Relaxed point defects in InBiS2Se (Pnma)

Each is one defect in a periodic cell, named by the atoms that it adds and removes. Nearby atoms may have rearranged, and its site needn't be the most stable one. Unless it was free, the lattice is the bulk crystal's, which may come from another functional.

In in place of one S atom (Bi12In13S23Se12, charge -3), relaxed in r2SCAN+rVV10:
60
Lattice="-9.3807 -3.9665 0 0 -11.8994 0 0 3.9665 13.295" pbc="T T T"
S -2.997 -10.879 0.236
S -3.054 -6.999 0.202
S -3.092 -2.907 0.208
In -7.804 -10.91 0.555
In -7.843 -6.956 0.553
In -7.808 -14.939 0.664
S -9.208 -12.928 1.528
S -9.268 -8.931 1.512
S -9.369 -4.995 1.58
Bi -4.67 -12.894 1.892
Bi -4.711 -8.932 1.895
Bi -4.535 -4.991 1.966
Se -6.419 -10.91 2.819
Se -6.367 -6.93 2.835
Se -6.313 -2.995 2.869
Se -2.001 -10.879 3.791
Se -1.957 -6.961 3.809
Se -2.023 -3 3.784
Bi -0.293 -1.009 4.549
Bi -0.177 -8.903 4.729
Bi -0.201 -4.988 4.732
S -4.791 -8.947 5.175
S -4.782 -0.993 5.17
S -4.843 -4.965 5.275
In -3.363 -10.923 6.119
In -3.402 -6.967 6.094
In -3.381 -2.963 6.118
S -8.03 -10.895 6.26
S -8.003 -6.95 6.331
S -8.001 -2.943 6.376
S -1.635 -8.942 6.94
S -1.641 -4.947 6.943
S -1.627 -1.005 6.915
In -6.319 -8.981 7.196
In -6.347 -0.924 7.182
In -6.205 -4.933 7.329
S -4.863 -10.913 8.19
S -4.82 -6.995 8.217
S -4.859 -2.871 8.227
Bi -0.005 -3.002 8.614
Bi -0.009 1.039 8.696
Bi -0.359 -6.932 9.104
Se -7.659 -8.922 9.47
Se -7.647 -4.955 9.495
Se -7.68 -0.953 9.512
Se -2.454 -8.808 10.24
Se -2.453 -5.02 10.262
Se -2.737 -0.981 10.397
Bi -4.279 -6.934 11.173
Bi -4.513 -2.966 11.165
Bi -4.57 1.01 11.259
S -9.296 -10.856 11.816
S -9.274 -6.914 11.797
S -0.005 0.934 11.754
In -1.324 -4.915 12.725
In -6.132 -1.018 12.715
In -1.373 -1.014 12.713
In -1.342 2.957 12.692
S -6.008 -8.797 12.926
S -6.047 -5.077 12.936

In in place of one S atom (Bi12In13S23Se12, charge +2, atomic moments summing to 0.6 μB), relaxed in r2SCAN+rVV10:
60
Lattice="-9.3807 -3.9665 0 0 -11.8994 0 0 3.9665 13.295" pbc="T T T"
In -7.784 -14.653 0.314
S -3.29 -10.876 0.258
In -7.782 -7.205 0.343
S -3.255 -6.94 0.304
S -3.303 -3.034 0.305
In -7.992 -10.926 0.564
S -0.002 -8.98 1.474
S -0.006 -4.96 1.481
Bi -4.858 -12.91 2.012
Bi -4.843 -8.954 2.03
Bi -4.932 -4.976 1.985
In -0.426 -1.02 2.045
Se -6.735 -6.945 2.785
Se -6.727 -2.99 2.757
Se -6.613 -10.928 2.852
Se -1.794 -6.943 3.74
Se -1.737 -10.988 3.793
Se -1.752 -2.9 3.787
Bi -0.046 -8.917 4.623
Bi -0.053 -4.961 4.617
S -4.631 -8.934 5.076
Bi -9.321 -4.967 5.129
S -4.67 -4.95 5.092
S -4.637 -1.019 5.111
In -3.204 -6.925 5.995
In -3.226 -10.921 6.056
In -3.243 -2.994 6.08
S -7.825 -10.888 6.317
S -7.832 -6.931 6.434
S -7.837 -2.961 6.404
S -1.463 -8.951 6.881
S -1.483 -4.922 6.87
In -6.055 -8.92 7.202
S -1.587 -0.994 7.154
In -6.05 -0.95 7.235
In -6.05 -4.953 7.253
S -4.659 -10.873 8.144
S -4.63 -6.937 8.117
S -4.684 -2.953 8.169
Bi -9.234 -10.88 8.554
Bi -9.224 -2.934 8.695
Bi -9.206 -6.942 8.789
Se -7.452 -8.949 9.503
Se -7.468 -4.931 9.543
Se -7.486 -0.937 9.49
Se -2.826 -8.951 10.389
Se -2.788 -4.937 10.408
Se -2.826 -0.986 10.443
Bi -4.551 -6.917 11.148
Bi -4.557 -2.974 11.27
Bi -4.582 0.984 11.265
S -0.063 -6.939 11.781
S -0.064 -2.961 11.786
S -0.067 1.04 11.825
In -1.53 3.018 12.679
In -1.513 -4.946 12.756
In -1.509 -0.99 12.759
S -6.151 -8.852 12.948
S -6.157 -5.052 12.96
S -6.345 -1.02 12.988

In in place of one S atom (Bi12In13S23Se12, charge -2, atomic moments summing to 0.7 μB), relaxed in r2SCAN+rVV10:
60
Lattice="-9.3807 -3.9665 0 0 -11.8994 0 0 3.9665 13.295" pbc="T T T"
S -3.022 -10.881 0.242
S -3.13 -6.952 0.221
S -3.141 -2.976 0.237
In -7.84 -6.977 0.528
In -7.803 -14.943 0.639
In -7.815 -10.921 0.558
S -9.219 -12.937 1.521
S -9.264 -8.932 1.522
S -9.35 -5.003 1.55
Bi -4.683 -12.878 1.886
Bi -4.726 -8.942 1.898
Bi -4.593 -4.977 2.034
Se -6.433 -10.92 2.831
Se -6.406 -6.933 2.822
Se -6.36 -2.978 2.863
Se -1.973 -10.877 3.791
Se -1.938 -6.947 3.812
Se -1.972 -2.996 3.8
Bi -0.262 -0.988 4.593
Bi -0.179 -4.991 4.735
Bi -0.162 -8.902 4.757
S -4.79 -8.939 5.17
S -4.782 -4.964 5.231
S -4.752 -0.999 5.173
In -3.349 -10.906 6.105
In -3.371 -6.978 6.102
In -3.341 -2.959 6.119
S -8.007 -10.914 6.326
S -7.982 -6.928 6.344
S -7.981 -2.919 6.408
S -1.629 -8.94 6.948
S -1.593 -0.98 6.932
S -1.611 -4.951 6.953
In -6.302 -8.973 7.207
In -6.299 -0.916 7.2
In -6.219 -4.939 7.278
S -4.829 -10.9 8.198
S -4.821 -6.963 8.199
S -4.842 -2.902 8.202
Bi -9.372 -6.952 8.632
Bi -9.373 -2.936 8.757
Bi -0.308 -6.909 9.123
Se -7.638 -8.905 9.49
Se -7.618 -4.948 9.502
Se -7.618 -0.96 9.586
Se -2.471 -8.794 10.259
Se -2.441 -5.036 10.271
Se -2.727 -1.007 10.392
Bi -4.503 -3.008 11.104
Bi -4.297 -6.924 11.167
Bi -4.525 1 11.217
S -9.323 -10.854 11.828
S -9.303 -6.911 11.811
S -0.063 0.925 11.762
In -6.381 -1.039 12.317
In -1.346 -4.9 12.742
In -1.373 2.954 12.71
In -1.412 -1.033 12.754
S -6.025 -8.816 12.926
S -6.069 -5.075 12.944

In in place of one Se atom (Bi12In13S24Se11, charge +1), relaxed in r2SCAN+rVV10:
60
Lattice="-9.3807 -3.9665 0 0 -11.8994 0 0 3.9665 13.295" pbc="T T T"
S -3.041 -10.888 0.246
S -2.982 -2.987 0.223
S -3.034 -6.923 0.251
In -7.835 -14.871 0.432
In -7.827 -10.958 0.661
In -7.84 -6.962 0.677
S -9.198 -4.889 1.549
S -9.206 -13 1.58
S -9.249 -8.967 1.587
Bi -4.531 -4.857 1.848
Bi -4.554 -13.143 1.934
Bi -4.694 -8.99 1.926
Se -6.331 -11.06 2.809
Se -6.322 -6.854 2.798
Se -2.032 -10.917 3.779
Se -2.027 -6.937 3.764
Se -2.025 -2.964 3.785
In -6.589 -3.036 3.881
Bi -0.262 -4.967 4.609
Bi -0.254 -8.943 4.685
Bi -0.249 -0.974 4.655
S -4.822 -8.941 5.123
S -4.922 -4.844 5.154
S -4.922 -1.138 5.151
In -3.373 -10.877 6.077
In -3.379 -6.984 6.066
In -3.354 -2.977 6.155
S -8.008 -10.903 6.293
S -8.012 -6.914 6.304
S -8.112 -2.959 6.352
S -1.681 -4.964 6.893
S -1.685 -0.977 6.942
S -1.665 -8.929 6.958
In -6.253 -8.9 7.185
In -6.243 -4.948 7.312
In -6.246 -0.959 7.295
S -4.801 -6.914 8.148
S -4.807 -10.888 8.152
S -4.837 -2.946 8.24
Bi -9.372 -10.881 8.58
Bi -0.004 -2.963 8.564
Bi -0.085 1.017 8.661
Se -7.617 -8.902 9.438
Se -7.689 -4.945 9.495
Se -7.675 -0.974 9.49
Se -2.683 -8.906 10.418
Se -2.739 -4.938 10.417
Se -2.653 -1.008 10.416
Bi -4.449 -6.922 11.304
Bi -4.444 -2.952 11.275
Bi -4.422 0.999 11.26
S -9.325 -10.865 11.725
S -9.217 -6.989 11.851
S -9.204 -2.961 11.862
In -1.227 -1.03 12.708
In -1.256 2.998 12.707
In -1.323 -4.957 12.763
S -6.043 -9.08 13.033
S -6.089 -4.985 12.976
S -6.068 -0.865 13.019

In in place of one Se atom (Bi12In13S24Se11, charge +3), relaxed in r2SCAN+rVV10:
60
Lattice="-9.3807 -3.9665 0 0 -11.8994 0 0 3.9665 13.295" pbc="T T T"
S -3.099 -2.989 0.235
S -3.169 -11.001 0.296
S -3.159 -6.886 0.276
In -7.88 -14.915 0.478
In -7.88 -10.911 0.636
In -7.797 -6.973 0.674
S -9.299 -8.917 1.542
S -9.258 -12.983 1.556
S -9.219 -4.954 1.551
Bi -4.626 -12.892 1.798
Bi -4.53 -5.103 1.813
Bi -4.732 -8.991 2.048
Se -6.433 -11.002 2.845
Se -6.367 -6.922 2.885
Se -2.017 -10.914 3.782
Se -2.067 -6.896 3.777
Se -2.024 -2.972 3.793
In -6.148 -2.965 3.884
Bi -0.271 -8.908 4.61
Bi -0.268 -4.947 4.6
Bi -0.27 -1.005 4.648
S -4.781 -4.855 5.131
S -4.741 -1.067 5.141
S -4.746 -8.943 5.171
S -7.78 -2.925 5.854
In -3.271 -10.85 6.15
In -3.288 -7.022 6.154
In -3.253 -2.949 6.214
S -7.949 -10.896 6.295
S -7.965 -6.917 6.301
S -1.56 -8.944 6.949
S -1.627 -4.973 6.928
S -1.586 -0.937 6.965
In -6.219 -8.9 7.214
In -6.244 -4.908 7.193
In -6.244 -0.971 7.175
S -4.81 -10.915 8.163
S -4.813 -6.865 8.167
S -4.834 -2.946 8.211
Bi -9.333 -10.888 8.542
Bi -9.347 -6.932 8.545
Bi -0.147 1.013 9.184
Se -7.65 -4.916 9.444
Se -7.625 -1.008 9.437
Se -7.603 -8.904 9.469
Se -2.746 -8.916 10.417
Se -2.712 -1.03 10.409
Se -2.794 -4.963 10.508
Bi -4.558 -2.97 11.224
Bi -4.475 0.977 11.197
Bi -4.553 -6.949 11.266
S -9.364 -10.938 11.747
S -9.29 -6.939 11.832
S -9.334 -2.954 11.857
In -1.248 -4.971 12.699
In -1.364 -1.037 12.741
In -1.381 3.006 12.769
S -6.169 -9.056 12.999
S -6.111 -4.972 13.016
S -6.143 -0.948 13.039

In in place of one Se atom (Bi12In13S24Se11, charge +5), relaxed in r2SCAN+rVV10:
60
Lattice="-9.3807 -3.9665 0 0 -11.8994 0 0 3.9665 13.295" pbc="T T T"
S -3.168 -6.865 0.238
S -3.054 -2.979 0.195
S -3.189 -11.033 0.268
In -7.878 -14.926 0.357
In -7.854 -10.878 0.626
In -7.766 -6.972 0.657
S -9.205 -12.998 1.535
S -9.296 -8.894 1.514
S -9.181 -4.932 1.513
Bi -4.527 -12.779 1.682
Bi -4.455 -5.152 1.74
Bi -4.724 -8.963 2.009
Se -6.391 -10.972 2.801
Se -6.328 -6.917 2.849
Se -2.149 -6.857 3.744
Se -2.099 -10.927 3.781
Se -2.114 -2.997 3.766
Bi -0.313 -8.886 4.491
Bi -0.311 -4.943 4.502
In -6.212 -2.988 4.611
Bi -0.337 -1.034 4.594
S -4.879 -4.917 5.104
S -4.84 -1.068 5.058
S -4.73 -8.92 5.169
S -8.14 -2.895 6.003
In -3.177 -10.737 6.209
In -3.191 -7.109 6.205
In -3.214 -2.968 6.239
S -7.955 -10.9 6.283
S -7.976 -6.895 6.3
S -1.492 -8.917 6.928
S -1.647 -4.988 6.884
S -1.654 -0.964 6.918
In -6.271 -8.921 7.143
In -6.237 -0.843 7.24
In -6.219 -5.072 7.316
S -4.771 -10.879 8.139
S -4.912 -2.96 8.127
S -4.763 -6.942 8.178
Bi -9.358 -6.936 8.537
Bi -9.315 -10.858 8.559
Bi -0.09 1.025 9.194
Se -7.581 -8.883 9.441
Se -7.661 -4.954 9.505
Se -7.602 -0.97 9.481
Se -2.726 -8.908 10.382
Se -2.692 -1.033 10.373
Se -2.804 -4.954 10.556
Bi -4.568 -6.967 11.171
Bi -4.58 -2.941 11.164
Bi -4.446 0.982 11.183
S -0.022 -6.957 11.699
S -9.258 -6.916 11.827
S -9.299 -2.938 11.834
In -1.178 -4.926 12.673
In -1.338 -1.005 12.693
In -1.372 2.987 12.734
S -6.167 -9.071 12.984
S -6.086 -4.952 12.976
S -6.117 -0.922 13.015

In in place of one Se atom (Bi12In13S24Se11, charge -1), relaxed in r2SCAN+rVV10:
60
Lattice="-9.3807 -3.9665 0 0 -11.8994 0 0 3.9665 13.295" pbc="T T T"
In -7.892 -14.851 0.198
S -3.134 -10.865 0.243
S -3.127 -6.988 0.246
S -3.117 -2.979 0.289
In -7.915 -10.937 0.548
In -7.911 -6.95 0.576
S -9.247 -13.013 1.461
S -9.338 -8.951 1.515
S -9.227 -4.85 1.473
Bi -4.82 -8.947 2.011
Bi -4.92 -4.873 2.126
Bi -4.984 -13.004 2.213
Se -6.595 -10.864 2.865
Se -6.556 -6.982 2.862
In -6.927 -3.065 3.452
Se -1.855 -10.913 3.798
Se -1.84 -6.983 3.763
Se -1.899 -2.965 3.764
Bi -0.15 -4.958 4.563
Bi -0.066 -0.953 4.649
Bi -0.056 -8.991 4.709
S -4.669 -8.95 5.105
S -4.725 -4.92 5.142
S -4.727 -1.042 5.147
In -3.246 -6.96 6.03
In -3.243 -10.923 6.073
In -3.23 -2.974 6.095
S -7.868 -10.908 6.318
S -7.87 -6.92 6.342
S -7.96 -2.973 6.383
S -1.521 -4.963 6.886
S -1.522 -8.94 6.994
S -1.538 -0.986 6.984
In -6.125 -8.906 7.184
In -6.122 -4.97 7.266
In -6.143 -0.951 7.258
S -4.706 -10.882 8.141
S -4.682 -6.941 8.125
S -4.737 -2.946 8.153
Bi -9.28 -10.891 8.596
Bi -9.262 -6.932 8.622
Bi -9.352 -2.962 8.67
Se -7.502 -8.919 9.467
Se -7.536 -4.949 9.507
Se -7.551 -0.977 9.503
Se -2.776 -8.923 10.419
Se -2.811 -4.932 10.357
Se -2.776 -0.988 10.42
Bi -4.5 -6.924 11.297
Bi -4.513 -2.964 11.303
Bi -4.498 1.01 11.332
S -0.123 -6.922 11.628
S -9.368 -6.913 11.777
S -9.363 -2.94 11.82
In -1.448 -4.924 12.72
In -1.437 -0.973 12.749
In -1.459 2.982 12.775
S -6.151 -8.979 13.005
S -6.173 -4.97 12.977
S -6.168 -0.927 13

In in place of one Se atom (Bi12In13S24Se11, charge -3), relaxed in r2SCAN+rVV10:
60
Lattice="-9.3807 -3.9665 0 0 -11.8994 0 0 3.9665 13.295" pbc="T T T"
S -3.099 -10.803 0.226
S -3.116 -7.018 0.202
S -3.176 -2.998 0.298
In -7.967 -10.962 0.546
In -7.976 -6.952 0.55
In -7.964 -14.872 0.629
S -0.124 -8.834 1.447
S -9.376 -8.96 1.484
S -0.116 -1.133 1.504
Bi -4.85 -8.927 1.987
Bi -4.91 -4.912 2.122
Bi -4.911 -12.961 2.204
Se -6.61 -10.865 2.86
Se -6.615 -6.988 2.858
In -6.889 -3.003 3.227
Se -1.806 -10.9 3.788
Se -1.819 -6.962 3.827
Se -1.885 -2.981 3.815
Bi -9.373 -12.957 4.638
Bi -0.117 -4.954 4.633
Bi -9.372 -4.897 4.555
S -4.649 -8.953 5.101
S -4.665 -4.985 5.149
S -4.653 -0.972 5.16
In -3.192 -10.9 6.097
In -3.227 -6.982 6.067
In -3.219 -2.98 6.092
S -7.855 -6.931 6.328
S -7.888 -2.959 6.298
S -7.882 -10.896 6.369
S -1.462 -4.952 6.947
S -1.481 -8.956 6.991
S -1.457 -0.975 6.984
In -6.129 -8.916 7.175
In -6.099 -4.98 7.23
In -6.109 -0.935 7.247
S -4.685 -6.963 8.135
S -4.707 -2.947 8.128
S -4.696 -10.865 8.156
Bi -9.285 -6.924 8.637
Bi -9.321 -2.977 8.583
Bi -9.262 -10.9 8.72
Se -7.498 -8.906 9.482
Se -7.497 -4.945 9.465
Se -7.498 -0.996 9.502
Se -2.757 -4.944 10.28
Se -2.865 -8.938 10.445
Se -2.875 -0.97 10.433
Bi -4.555 -6.921 11.365
Bi -4.585 -2.961 11.352
Bi -4.638 0.996 11.42
S -9.35 -6.86 11.706
S -9.353 -10.928 11.759
S -0.019 1.003 11.751
In -1.432 -4.925 12.578
In -1.471 -0.98 12.711
In -1.474 2.986 12.702
S -6.08 -8.819 12.994
S -6.207 -4.953 12.988
S -6.112 -1.106 12.977

In in place of one Se atom (Bi12In13S24Se11, charge +2, atomic moments summing to 0.7 μB), loosely relaxed in r2SCAN+rVV10:
60
Lattice="-9.3807 -3.9665 0 0 -11.8994 0 0 3.9665 13.295" pbc="T T T"
S -3.007 -2.974 0.231
S -3.076 -10.954 0.269
S -3.108 -6.861 0.275
In -7.837 -14.888 0.502
In -7.842 -10.931 0.651
In -7.835 -6.981 0.65
S -9.222 -12.982 1.592
S -9.273 -8.957 1.573
S -9.193 -4.922 1.566
Bi -4.488 -5.071 1.78
Bi -4.579 -12.988 1.874
Bi -4.699 -9.012 1.947
Se -6.37 -11.022 2.832
Se -6.33 -6.913 2.802
Se -2.047 -10.915 3.786
Se -2.057 -6.913 3.77
Se -2.037 -2.973 3.794
In -6.403 -2.982 3.897
Bi -0.267 -4.955 4.623
Bi -0.282 -0.998 4.644
Bi -0.275 -8.918 4.658
S -4.818 -8.933 5.143
S -4.896 -4.848 5.154
S -4.883 -1.116 5.172
In -3.365 -10.862 6.098
In -3.37 -6.992 6.092
In -3.331 -2.978 6.18
S -8.021 -2.943 6.239
S -8.007 -10.904 6.297
S -8.007 -6.917 6.302
S -1.644 -8.929 6.944
S -1.678 -4.967 6.913
S -1.67 -0.967 6.937
In -6.248 -8.897 7.207
In -6.239 -4.95 7.294
In -6.241 -0.947 7.289
S -4.808 -10.88 8.168
S -4.799 -6.901 8.171
S -4.837 -2.953 8.248
Bi -9.374 -10.879 8.571
Bi -0.007 -2.966 8.555
Bi -0.047 1.021 8.637
Se -7.629 -8.899 9.448
Se -7.684 -4.946 9.479
Se -7.665 -0.973 9.479
Se -2.673 -8.907 10.41
Se -2.675 -1.005 10.406
Se -2.748 -4.933 10.491
Bi -4.497 -2.938 11.22
Bi -4.471 -6.946 11.284
Bi -4.413 1.007 11.252
S -9.299 -10.899 11.76
S -9.208 -2.961 11.829
S -9.263 -6.982 11.861
In -1.246 -0.988 12.692
In -1.26 2.969 12.715
In -1.27 -4.999 12.758
S -6.093 -9.06 13.027
S -6.084 -4.996 12.977
S -6.088 -0.888 13.027

In in place of one Se atom (Bi12In13S24Se11, charge +4, atomic moments summing to 0.6 μB), loosely relaxed in r2SCAN+rVV10:
60
Lattice="-9.3807 -3.9665 0 0 -11.8994 0 0 3.9665 13.295" pbc="T T T"
S -3.072 -2.984 0.207
S -3.188 -11.029 0.282
S -3.159 -6.871 0.261
In -7.876 -14.924 0.417
In -7.862 -10.885 0.633
In -7.772 -6.976 0.663
S -9.292 -8.9 1.539
S -9.192 -4.946 1.533
S -9.217 -12.991 1.554
Bi -4.556 -12.823 1.711
Bi -4.482 -5.134 1.765
Bi -4.728 -8.966 2.032
Se -6.395 -10.994 2.817
Se -6.338 -6.907 2.869
Se -2.048 -10.925 3.782
Se -2.101 -6.867 3.766
Se -2.061 -2.977 3.779
In -6.149 -2.962 4.138
Bi -0.298 -8.894 4.575
Bi -0.283 -4.934 4.562
Bi -0.293 -1.023 4.63
S -4.819 -4.861 5.132
S -4.782 -1.071 5.122
S -4.752 -8.93 5.168
S -7.892 -2.907 5.909
In -3.251 -10.804 6.166
In -3.263 -7.061 6.176
In -3.249 -2.952 6.23
S -7.967 -10.892 6.28
S -7.97 -6.91 6.291
S -1.539 -8.939 6.941
S -1.653 -4.98 6.906
S -1.623 -0.94 6.942
In -6.247 -8.914 7.186
In -6.265 -4.94 7.224
In -6.272 -0.935 7.188
S -4.805 -10.915 8.148
S -4.818 -6.877 8.163
S -4.874 -2.944 8.19
Bi -9.338 -10.876 8.538
Bi -9.367 -6.927 8.516
Bi -0.139 1.018 9.178
Se -7.613 -8.892 9.446
Se -7.633 -0.996 9.444
Se -7.669 -4.923 9.452
Se -2.742 -8.906 10.389
Se -2.703 -1.038 10.397
Se -2.799 -4.958 10.552
Bi -4.57 -6.96 11.194
Bi -4.575 -2.956 11.188
Bi -4.459 0.978 11.175
S 0 -6.968 11.724
S -9.264 -6.919 11.829
S -9.31 -2.945 11.84
In -1.188 -4.94 12.688
In -1.342 -1.019 12.723
In -1.373 2.99 12.748
S -6.17 -9.066 12.987
S -6.087 -4.964 12.989
S -6.129 -0.936 13.024

In in place of one Se atom (Bi12In13S24Se11, charge -2, atomic moments summing to 0.6 μB), loosely relaxed in r2SCAN+rVV10:
60
Lattice="-9.3807 -3.9665 0 0 -11.8994 0 0 3.9665 13.295" pbc="T T T"
S -3.13 -10.841 0.243
S -3.132 -7.008 0.23
S -3.16 -2.991 0.297
In -7.924 -14.872 0.458
In -7.95 -10.948 0.543
In -7.959 -6.962 0.556
S -9.376 -8.96 1.492
S -0.014 -8.933 1.459
S -0.006 -1.025 1.49
Bi -4.845 -8.94 2.009
Bi -4.932 -4.895 2.108
Bi -4.947 -12.984 2.2
Se -6.609 -10.871 2.862
Se -6.599 -6.989 2.856
In -6.925 -3.021 3.307
Se -1.819 -10.902 3.799
Se -1.822 -6.965 3.795
Se -1.88 -2.971 3.79
Bi -0.124 -4.951 4.606
Bi -0.017 -0.939 4.603
Bi -0.013 -8.983 4.672
S -4.644 -8.949 5.099
S -4.685 -4.944 5.136
S -4.672 -0.999 5.152
In -3.227 -6.961 6.042
In -3.201 -10.906 6.088
In -3.213 -2.972 6.089
S -7.852 -6.924 6.339
S -7.911 -2.959 6.336
S -7.866 -10.895 6.351
S -1.481 -4.952 6.92
S -1.486 -8.942 6.996
S -1.482 -0.978 6.989
In -6.114 -8.905 7.176
In -6.097 -4.966 7.24
In -6.11 -0.94 7.249
S -4.689 -10.869 8.145
S -4.672 -6.944 8.12
S -4.707 -2.943 8.137
Bi -9.26 -6.923 8.635
Bi -9.326 -2.967 8.618
Bi -9.257 -10.893 8.665
Se -7.485 -8.909 9.474
Se -7.502 -4.943 9.481
Se -7.514 -0.985 9.499
Se -2.804 -4.948 10.328
Se -2.834 -8.934 10.432
Se -2.838 -0.984 10.423
Bi -4.538 -6.928 11.343
Bi -4.558 -2.964 11.337
Bi -4.577 0.999 11.377
S -9.374 -6.892 11.736
S -0.036 -6.946 11.718
S -0.018 1.006 11.775
In -1.454 -4.932 12.646
In -1.469 -0.982 12.723
In -1.481 2.976 12.733
S -6.137 -8.91 13.009
S -6.2 -4.965 12.988
S -6.161 -1.029 12.985

In in place of one Bi atom (Bi23In25S48Se24, charge -2), relaxed in r2SCAN+rVV10:
120
Lattice="-9.3807 -11.8994 0 9.3807 -11.8994 0 -9.3807 0 13.295" pbc="T T T"
S -3.195 -18.846 0.302
S -3.189 -14.889 0.308
S 6.193 -14.853 0.304
S -3.143 -10.973 0.295
S 6.185 -10.896 0.302
S -3.146 -6.873 0.299
In 1.493 -18.907 0.597
In 1.413 -14.89 0.612
In 1.421 -10.909 0.61
In -7.89 -10.834 0.596
In 1.421 -6.932 0.612
In 1.412 -2.951 0.613
S -0.015 -20.817 1.521
S 0.01 -16.873 1.51
S -9.373 -12.865 1.51
S 0.008 -12.889 1.528
S 0.007 -8.92 1.548
S 0.007 -4.948 1.53
Bi -4.797 -16.829 1.993
Bi 4.584 -12.905 1.993
Bi 4.588 -8.918 1.995
Bi -4.892 -12.787 2.095
Bi -4.888 -5.045 2.091
In -4.563 -8.924 2.217
Se -6.556 -14.885 2.892
Se 2.823 -14.851 2.892
Se -6.657 -10.926 2.939
Se 2.842 -10.901 2.878
Se -6.642 -6.914 2.935
Se 2.842 -6.936 2.88
Se -1.836 -18.849 3.81
Se -1.846 -14.882 3.799
Se -11.219 -10.897 3.809
Se -1.873 -10.91 3.805
Se -1.874 -6.937 3.806
Se -1.845 -2.964 3.801
Bi -0.056 -16.875 4.625
Bi -9.439 -12.87 4.626
Bi -0.11 -12.886 4.654
Bi -9.45 -8.925 4.662
Bi -0.126 -8.925 4.657
Bi -0.113 -4.965 4.66
S -4.662 -20.822 5.143
S -4.67 -16.855 5.147
S 4.709 -12.888 5.148
S -4.677 -12.886 5.167
S -4.747 -8.923 5.236
S -4.678 -4.959 5.169
In -3.252 -18.834 6.088
In -3.244 -14.878 6.08
In -12.634 -10.91 6.088
In -3.285 -10.887 6.092
In -3.286 -6.959 6.092
In -3.247 -2.966 6.08
S -7.891 -18.834 6.372
S -7.878 -14.863 6.383
S 1.498 -14.88 6.383
S -7.89 -10.912 6.398
S 1.492 -10.907 6.371
S -7.892 -6.932 6.396
S -1.469 -16.858 6.93
S -10.851 -12.884 6.93
S -1.492 -12.888 6.945
S -10.857 -8.922 6.941
S -1.493 -4.952 6.948
S -1.498 -8.922 6.952
In -6.118 -20.82 7.233
In -6.115 -16.858 7.242
In 3.265 -12.882 7.242
In -6.125 -12.897 7.26
In -6.102 -8.918 7.329
In -6.126 -4.943 7.26
S -4.703 -18.843 8.17
S -4.698 -14.876 8.167
S -14.084 -10.899 8.17
S -4.699 -10.941 8.215
S -4.696 -6.897 8.217
S -4.7 -2.965 8.167
Bi -9.282 -14.863 8.649
Bi -9.271 -18.834 8.663
Bi 0.098 -14.872 8.651
Bi -9.287 -10.912 8.653
Bi 0.111 -10.901 8.661
Bi -9.289 -6.925 8.653
Se -7.526 -20.818 9.514
Se -7.526 -16.849 9.524
Se -7.533 -12.886 9.54
Se 1.855 -12.887 9.525
Se -7.542 -8.919 9.548
Se -7.535 -4.952 9.54
Se -2.841 -16.852 10.415
Se -12.221 -12.898 10.415
Se -2.85 -8.925 10.445
Se -12.211 -16.858 10.452
Se -2.831 -12.891 10.451
Se -12.234 -8.926 10.468
Bi -13.942 -14.853 11.342
Bi -4.564 -14.898 11.34
Bi -4.583 -10.922 11.329
Bi -4.583 -6.929 11.331
Bi -4.597 -18.861 11.401
Bi -13.98 -10.892 11.4
S -9.388 -18.834 11.803
S -9.391 -14.851 11.802
S -9.379 -10.887 11.805
S -0.009 -10.915 11.803
S -9.38 -6.965 11.807
S -9.393 -2.999 11.802
In -10.8 -20.822 12.711
In -10.806 -16.84 12.731
In -10.83 -12.859 12.716
In -1.427 -12.905 12.731
In -10.833 -4.988 12.718
In -10.84 -8.924 12.76
S -6.185 -16.848 13.039
S -15.565 -12.894 13.04
S -6.194 -12.888 13.029
S -15.552 -8.926 12.99
S -6.192 -8.922 13.03
S -6.195 -4.956 13.03
